Relaxed surfaces of ReTa3W12N24 (P-31m)

Miller indices refer to the conventional cell with roughly a = 5.0 Å, c = 20.3 Å. A slab's termination, or an adsorbate's site, needn't be the most stable one. Unless it was free, the lattice is the bulk crystal's, which may come from another functional.

A (0001) slab with N2Re beyond the crystal's formula (N26Re2Ta3W12), relaxed in r2SCAN:
43
Lattice="4.9951 0 0 -2.4976 4.3259 0 0 0 37.7169" pbc="T T F"
N 0.001 0 7.156
Re 0 0 8.816
N 1.652 0 9.831
N -0.825 1.43 9.831
N 1.672 2.896 9.831
W 3.299 0 11.12
W 0.849 1.469 11.12
W -1.649 2.856 11.12
N 1.61 0 12.367
N -0.805 1.394 12.367
N 1.693 2.932 12.367
Ta 0 0 13.803
N 3.369 0 15.015
N 0.813 1.408 15.015
N -1.684 2.918 15.015
W 1.721 0 16.286
W -0.86 1.49 16.286
W 1.637 2.836 16.286
N 3.381 0 17.538
N 0.807 1.398 17.538
N -1.69 2.928 17.538
Ta 0 0 18.858
N 1.614 0 20.179
N -0.807 1.398 20.179
N 1.69 2.928 20.179
W 3.274 0 21.431
W 0.86 1.49 21.431
W -1.637 2.836 21.431
N 1.626 0 22.701
N -0.813 1.408 22.701
N 1.684 2.918 22.701
Ta 0 0 23.914
N 3.385 0 25.35
N 0.805 1.394 25.35
N -1.693 2.932 25.35
W 1.696 0 26.597
W -0.849 1.469 26.597
W 1.649 2.856 26.597
N 3.344 0 27.886
N 0.825 1.43 27.886
N -1.672 2.896 27.886
Re 0 0 28.901
N 4.994 0 30.561

A (0001) slab with N2 beyond the crystal's formula (N50Re2Ta6W24), relaxed in r2SCAN:
82
Lattice="4.9951 0 0 0 8.6518 0 0 0 37.7169" pbc="T T F"
N 2.524 4.322 7.173
Re 2.517 4.325 8.834
N 1.691 2.905 9.836
N 1.691 5.746 9.835
N 4.148 4.325 9.863
N 4.208 1.438 9.982
N 4.208 7.212 9.982
N 1.673 8.651 9.966
W 3.301 0 11.042
W 0.849 1.466 11.089
W 3.37 2.836 11.149
W 0.802 4.325 11.142
W 3.37 5.815 11.148
W 0.849 7.185 11.089
N 1.603 0 12.384
N 4.199 1.402 12.408
N 1.693 2.927 12.372
N 4.12 4.326 12.387
N 1.693 5.724 12.372
N 4.199 7.249 12.407
Ta 0.004 0 13.673
Ta 2.492 4.326 13.739
N 3.391 0 15.046
N 0.804 1.388 15.045
N 3.304 2.928 15.029
N 0.883 4.326 15.025
N 3.304 5.723 15.029
N 0.804 7.263 15.045
W 1.733 0 16.285
W 4.131 1.498 16.284
W 1.631 2.824 16.284
W 4.227 4.326 16.286
W 1.631 5.827 16.284
W 4.131 7.153 16.284
N 3.386 0 17.542
N 0.807 1.397 17.54
N 3.301 2.935 17.531
N 0.888 4.326 17.527
N 3.301 5.717 17.531
N 0.807 7.254 17.54
Ta 0.001 0 18.847
Ta 2.497 4.326 18.869
N 1.609 0 20.19
N 4.192 1.391 20.186
N 1.69 2.929 20.176
N 4.107 4.326 20.175
N 1.69 5.723 20.176
N 4.192 7.261 20.186
W 3.265 0 21.431
W 0.867 1.501 21.433
W 3.362 2.827 21.433
W 0.764 4.326 21.432
W 3.362 5.825 21.433
W 0.867 7.151 21.433
N 1.615 0 22.692
N 4.189 1.398 22.688
N 1.694 2.938 22.672
N 4.101 4.326 22.671
N 1.694 5.714 22.672
N 4.189 7.254 22.688
Ta 0.006 0 23.978
Ta 2.494 4.326 24.044
N 3.373 0 25.33
N 0.805 1.399 25.345
N 3.293 2.924 25.309
N 0.894 4.326 25.333
N 3.293 5.728 25.31
N 0.805 7.253 25.345
W 1.695 0 26.575
W 4.123 1.49 26.568
W 1.648 2.86 26.627
W 1.649 5.793 26.628
W 4.123 7.163 26.569
W 4.191 4.326 26.675
N 3.284 2.887 27.735
N 3.285 5.766 27.735
N 0.824 4.327 27.751
N 3.345 0 27.854
N 0.806 1.421 27.881
N 0.806 7.232 27.882
Re 4.975 0.001 28.883
N 4.969 0.004 30.543
